Relaxed surfaces of TiO2 (C2/m)

Miller indices refer to the conventional cell with roughly a = 12.2 Å, b = 3.7 Å, c = 25.1 Å, beta = 98.8°. A slab's termination, or an adsorbate's site, needn't be the most stable one. Unless it was free, the lattice is the bulk crystal's, which may come from another functional.

A (001) slab (32 O and 16 Ti atoms), relaxed in r2SCAN with the first 28 atoms held:
48
Lattice="3.7472 0 0 -1.8736 6.1099 0 0 0 37.7883" pbc="T T F"
O 1.874 2.151 11.659
O 0 3.978 11.707
O 0 2.102 13.552
O 1.874 3.918 13.634
O 0 6.095 13.649
Ti 0 4.345 13.899
Ti 1.874 1.78 13.965
O 1.874 1.767 15.733
O 0 4.307 15.74
Ti 0 4.206 17.511
Ti 1.874 1.747 17.572
O 0 2.203 17.638
O 1.874 3.853 17.918
O 0 6.055 18.025
O 1.874 1.873 19.692
O 0 4.096 19.824
O 1.874 5.727 20.143
Ti 1.874 0.082 20.172
Ti 1.874 3.714 20.222
O 1.874 0.235 22.016
O 1.874 3.508 21.975
Ti 1.874 0.029 23.768
Ti 1.874 3.661 23.818
O 0 4.126 23.847
O 1.874 5.758 24.167
O 1.874 1.871 24.298
O 1.874 3.798 25.965
O 0 6 26.072
O 1.874 6.092 7.298
O 1.874 2.222 7.385
O 0 3.856 7.376
Ti 1.874 4.3 7.722
Ti 0 1.781 7.754
O 0 1.817 9.539
O 1.874 4.265 9.519
Ti 1.874 4.294 11.303
Ti 0 1.735 11.352
O 1.874 6.078 11.577
O 0 1.529 26.384
Ti 1.874 2.006 26.449
Ti 1.874 5.639 26.463
O 1.874 5.447 28.233
O 1.874 2.127 28.272
Ti 1.874 2.015 30.044
Ti 1.874 5.566 30.039
O 0 6.027 30.336
O 0 1.537 30.396
O 1.874 3.804 30.557

A (20-1) slab (64 O and 32 Ti atoms), relaxed in r2SCAN:
96
Lattice="3.7472 0 0 1.8736 25.0454 0 0 0 26.7018" pbc="T T F"
O 3.747 8.932 7.433
O 1.874 10.96 7.49
O 3.747 4.72 7.803
O 1.874 6.97 7.752
Ti 1.874 8.925 7.802
O 1.874 3.06 7.951
O 3.747 0.86 8.054
Ti 1.874 5.254 8.131
Ti 3.747 2.738 8.339
O 3.747 23.675 8.349
O 1.874 22.015 8.497
Ti 1.874 24.207 8.649
O 1.874 13.689 8.719
O 1.874 17.499 8.735
O 3.747 19.763 8.858
Ti 3.747 21.717 8.934
Ti 1.874 11.729 9.001
Ti 1.874 15.392 9.122
O 3.747 15.805 9.202
Ti 3.747 18.032 9.219
O 1.874 9.535 9.58
O 3.747 11.798 9.617
O 1.874 5.274 9.951
O 3.747 2.939 10.125
O 1.874 24.347 10.434
O 3.747 21.99 10.667
O 1.874 15.568 10.981
O 3.747 17.781 11.036
O 1.874 11.564 11.335
Ti 1.874 9.284 11.404
Ti 3.747 11.974 11.535
Ti 3.747 15.571 11.528
O 1.874 7.509 11.557
Ti 1.874 5.679 11.66
O 3.747 13.775 11.714
O 3.747 9.734 11.775
Ti 3.747 3.066 11.913
O 3.747 5.414 12.105
O 1.874 3.515 12.23
Ti 1.874 24.57 12.222
O 3.747 1.327 12.311
Ti 3.747 21.991 12.494
O 3.747 24.254 12.607
O 3.747 20.216 12.709
O 1.874 22.405 12.761
Ti 3.747 18.407 12.853
O 3.747 16.246 13.162
O 1.874 18.328 13.244
O 1.874 9.604 13.458
O 3.747 11.686 13.54
Ti 3.747 9.525 13.849
O 1.874 5.527 13.941
O 3.747 7.716 13.993
O 3.747 3.678 14.095
Ti 3.747 5.941 14.208
O 1.874 1.559 14.39
Ti 1.874 3.362 14.48
O 1.874 24.417 14.472
O 3.747 22.518 14.597
Ti 3.747 24.866 14.789
O 3.747 18.198 14.926
O 3.747 14.157 14.988
Ti 1.874 22.253 15.041
O 1.874 20.423 15.144
Ti 3.747 12.361 15.174
Ti 3.747 15.958 15.167
Ti 1.874 18.648 15.298
O 1.874 16.368 15.367
O 3.747 10.151 15.666
O 1.874 12.363 15.721
O 3.747 5.942 16.035
O 1.874 3.585 16.268
O 3.747 24.993 16.577
O 1.874 22.658 16.75
O 3.747 16.134 17.085
O 1.874 18.397 17.122
Ti 3.747 9.9 17.482
O 3.747 12.127 17.5
Ti 1.874 12.54 17.58
Ti 1.874 16.203 17.701
Ti 3.747 6.215 17.768
O 3.747 8.169 17.844
O 1.874 10.433 17.966
O 1.874 14.243 17.983
Ti 1.874 3.725 18.053
O 1.874 5.917 18.205
Ti 1.874 0.149 18.363
O 3.747 4.257 18.353
O 1.874 2.027 18.648
Ti 1.874 22.678 18.571
O 1.874 24.872 18.751
Ti 1.874 19.007 18.9
O 1.874 20.962 18.949
O 3.747 23.212 18.898
O 1.874 16.972 19.212
O 3.747 19 19.269

A (111) slab (96 O and 48 Ti atoms), relaxed in r2SCAN:
144
Lattice="6.3907 0 0 2.4803 25.3688 0 0 0 26.0063" pbc="T T F"
O 5.177 21.446 7.414
O 2.111 2.564 7.969
O 3.133 15.02 8.003
O 2.147 21.684 8.024
O 6.897 19.27 8.176
Ti 6.783 21.043 8.218
O 4.842 17.185 8.328
O 5.47 2.711 8.631
O 1.216 8.836 8.587
O 5.05 13.167 8.741
Ti 4.805 14.995 8.723
Ti 3.845 21.679 8.71
Ti 3.676 2.186 8.846
O 6.719 15.602 8.79
O 4.254 23.64 8.839
O 3.652 0.408 8.892
O 2.969 10.984 8.885
Ti 6.62 17.616 8.935
Ti 0.788 2.7 9.29
Ti 2.881 8.901 9.311
O 2.137 17.308 9.334
O 3.804 19.8 9.26
O 1.142 4.753 9.393
O 4.817 9.4 9.368
O 3.074 7.063 9.507
Ti 4.751 11.516 9.487
Ti 2.049 15.241 9.467
Ti 6.099 24.082 9.527
Ti 3.834 18.096 9.663
O 6.086 21.916 9.707
O 7.941 23.999 9.717
O 0.823 0.876 9.877
O 6.593 11.093 9.918
O 1.783 13.443 9.886
Ti 2.891 5.37 10.069
Ti 6.493 8.978 10.055
O 4.711 5.006 10.221
Ti 3.194 24.502 10.227
O 2.875 2.964 10.313
Ti 1.914 11.738 10.286
O 4.054 15.421 10.299
O 5.812 18.061 10.445
O 6.429 7.184 10.5
Ti 6.363 5.413 10.788
O 3.646 22.077 10.819
O 2.129 9.39 10.872
O 3.928 11.876 11.025
O 5.311 24.218 11.114
O 0.444 3.221 11.361
O 1.843 15.642 11.479
Ti 5.553 21.873 11.637
O 2.145 5.349 11.698
O 3.618 17.923 11.659
O 5.607 20.171 12.008
O 7.31 22.333 11.979
O 6.309 9.412 12.062
Ti 2.402 2.899 12.206
Ti 3.702 15.628 12.216
O 2.935 24.344 12.224
O 1.737 11.675 12.274
Ti 5.553 18.361 12.4
Ti 2.606 22.172 12.412
O 2.327 1.177 12.533
O 4.145 3.281 12.598
O 5.467 16.289 12.551
O 3.87 13.958 12.721
O 6.13 5.37 12.793
Ti 1.78 9.375 12.816
O 2.61 20.344 12.804
O 7.31 17.997 12.854
Ti 5.867 3.243 12.991
Ti 3.648 12.138 12.979
Ti 7.22 15.874 13.027
Ti 5 24.77 13.015
O 1.866 7.668 13.202
O 3.557 10.016 13.152
Ti 2.697 18.638 13.19
O 4.737 22.643 13.214
O 6.998 14.055 13.285
O 6.722 24.731 13.408
O 6.06 1.467 13.473
O 5.4 11.723 13.455
Ti 1.87 5.841 13.595
Ti 5.314 9.651 13.606
O 2.74 16.338 13.732
O 1.542 3.668 13.782
Ti 7.166 12.385 13.791
Ti 8.466 25.113 13.8
O 4.559 18.601 13.945
O 3.558 5.68 14.027
O 5.26 7.842 13.999
O 7.249 10.09 14.347
O 2.331 22.664 14.308
Ti 5.314 6.14 14.369
O 2.634 12.37 14.527
O 4.033 24.792 14.646
O 5.556 3.795 14.893
O 6.94 16.137 14.981
O 2.348 18.622 15.134
O 0.83 5.935 15.187
Ti 4.505 22.6 15.219
O 4.438 20.829 15.506
O 5.055 9.952 15.561
O 6.813 12.591 15.708
Ti 2.562 16.274 15.72
O 7.993 25.049 15.694
Ti 1.283 3.511 15.78
O 6.156 23.007 15.785
Ti 7.976 22.642 15.937
Ti 4.374 19.034 15.951
O 1.173 1.767 16.129
O 2.694 14.57 16.12
O 4.275 16.92 16.088
O 2.926 4.014 16.289
O 4.782 6.096 16.299
Ti 7.034 9.916 16.343
Ti 4.769 3.93 16.479
Ti 2.428 12.771 16.539
Ti 6.117 16.497 16.52
O 7.793 20.95 16.499
O 6.05 18.612 16.639
O 3.334 23.259 16.613
O 7.064 8.212 16.746
O 2.34 10.704 16.673
Ti 7.987 19.111 16.696
Ti 3.689 25.313 16.717
O 4.735 2.236 17.114
Ti 4.247 10.396 17.071
O 7.898 17.029 17.121
Ti 4.711 0.458 17.16
O 6.614 4.372 17.168
O 4.149 12.411 17.216
Ti 0.631 6.333 17.296
Ti 6.062 13.018 17.284
O 5.817 14.846 17.265
O 3.26 19.176 17.42
O 5.397 25.301 17.376
O 6.025 10.827 17.678
Ti 4.085 6.969 17.789
O 3.97 8.743 17.831
O 6.276 0.079 18.037
O 2.33 6.329 17.982
O 1.343 12.992 18.004
O 5.69 6.566 18.593

A (11-1) slab (96 O and 48 Ti atoms), relaxed in r2SCAN:
144
Lattice="6.3907 0 0 -1.7132 25.0569 0 0 0 26.0654" pbc="T T F"
O 5.488 6.775 7.396
O 3.088 8.122 7.649
O 1.278 4.584 7.687
Ti 4.875 8.451 8.066
O 1.196 23.248 8.127
O 0.458 9.013 8.153
O 4.901 10.463 8.23
Ti -0.129 5.548 8.414
O 3.042 2.286 8.47
O 5.133 14.533 8.472
O 2.834 21.198 8.529
Ti 2.76 4.077 8.641
O 0.724 12.62 8.607
O -1.574 23.023 8.827
Ti 2.909 23.051 8.835
Ti 0.413 10.859 8.922
O 3.067 25.046 8.891
Ti 1.907 8.263 9.01
O 4.584 4.556 9.064
Ti 0.44 14.395 9.125
Ti 4.814 1.641 9.24
O 0.207 2.104 9.348
O 0.906 6.649 9.324
O 2.376 14.895 9.334
O 0.484 16.503 9.328
O 2.225 10.23 9.387
Ti 0.046 23.034 9.495
O 2.359 18.64 9.711
O 4.531 8.347 9.782
O 0.362 21.015 9.765
Ti 3.987 10.781 9.877
O 3.816 12.507 9.925
Ti 4.046 14.384 9.94
Ti 2.278 16.875 10.01
Ti 2.305 20.463 10.036
O 0.136 24.955 10.011
Ti 1.804 1.602 10.097
O 2.285 4.034 10.36
O 4.151 16.387 10.364
O -0.364 10.738 10.512
O 2.191 22.794 10.49
O 3.951 1.994 10.842
O -0.265 14.373 10.779
O 2.247 8.06 10.947
Ti -0.504 16.93 10.908
O 4.029 20.666 10.855
O -0.53 18.655 11.089
Ti 4.275 4.28 11.219
Ti -0.678 20.542 11.252
O 4.24 6.078 11.449
O 5.992 3.951 11.47
Ti 4.092 7.85 11.608
O 1.496 16.756 11.613
O 3.966 10.099 11.736
O -0.274 22.632 11.662
O 1.578 1.925 12.004
O 3.929 14.174 11.999
O -0.518 8.3 12.13
O 1.549 20.71 12.084
Ti 1.267 4.13 12.272
O 1.268 5.934 12.348
Ti 1.85 22.905 12.361
Ti 1.215 7.734 12.518
Ti -0.468 10.38 12.513
O 1.722 24.715 12.517
Ti 3.589 1.423 12.748
O -0.351 12.222 12.698
Ti -0.548 13.961 12.665
O 3.308 3.794 12.763
O -0.682 16.282 12.78
O 1.28 9.883 12.864
O 3.534 22.694 12.909
O 5.337 1.652 13.157
O 1.2 14.463 13.202
O 3.162 8.064 13.286
O -0.828 20.552 13.303
Ti -1.108 22.924 13.317
Ti 3.029 10.385 13.401
O 2.832 12.124 13.368
Ti 1.266 16.612 13.548
O -0.955 24.688 13.549
Ti 2.948 13.967 13.553
Ti 0.63 1.441 13.704
O 1.213 18.412 13.718
Ti 1.213 20.216 13.793
O 2.999 16.046 13.936
O 0.931 3.636 13.982
O 4.942 10.172 14.067
O 0.903 22.422 14.062
O 4.905 14.247 14.329
O 2.755 1.714 14.403
O 0.984 7.59 14.452
Ti 4.779 16.496 14.457
O 4.631 18.269 14.616
O 2.879 20.395 14.595
Ti 3.159 3.804 14.814
Ti 4.596 20.066 14.846
O 3.01 5.691 14.976
O 0.233 16.286 15.118
O 4.842 3.681 15.21
Ti 2.984 7.416 15.157
O -1.471 22.353 15.224
O 2.746 9.973 15.286
O 0.289 1.552 15.576
O 2.844 13.609 15.553
O 4.72 7.96 15.702
O 0.195 20.312 15.706
Ti 0.175 3.883 16.029
Ti 0.676 22.745 15.968
Ti 0.203 7.471 16.055
Ti 4.825 9.963 16.126
O 5.055 11.839 16.141
O 0.631 24.448 16.054
Ti 4.884 13.565 16.188
O 2.118 3.331 16.301
O 4.34 15.999 16.284
O 0.121 5.706 16.355
Ti 2.434 1.312 16.57
O 1.997 7.844 16.737
O 0.104 9.452 16.731
O 0.255 14.116 16.679
O 1.574 17.697 16.741
O 2.273 22.242 16.717
Ti 4.057 22.705 16.826
Ti 2.04 9.951 16.941
O 4.287 19.79 17.002
Ti 2.067 13.488 17.144
Ti 0.573 16.084 17.055
O 4.055 1.323 17.239
Ti 5.962 1.296 17.23
O 4.091 24.357 17.175
Ti -0.28 20.269 17.425
O 6.037 3.148 17.536
O 1.756 11.726 17.459
O 3.738 9.813 17.594
O -0.562 22.06 17.595
Ti 2.609 18.798 17.652
O 3.97 13.883 17.835
O 1.284 1.098 17.938
O 2.023 15.333 17.912
Ti 3.996 15.895 18
O -0.608 16.224 18.417
O 1.202 19.762 18.379
O 3.383 17.571 18.669
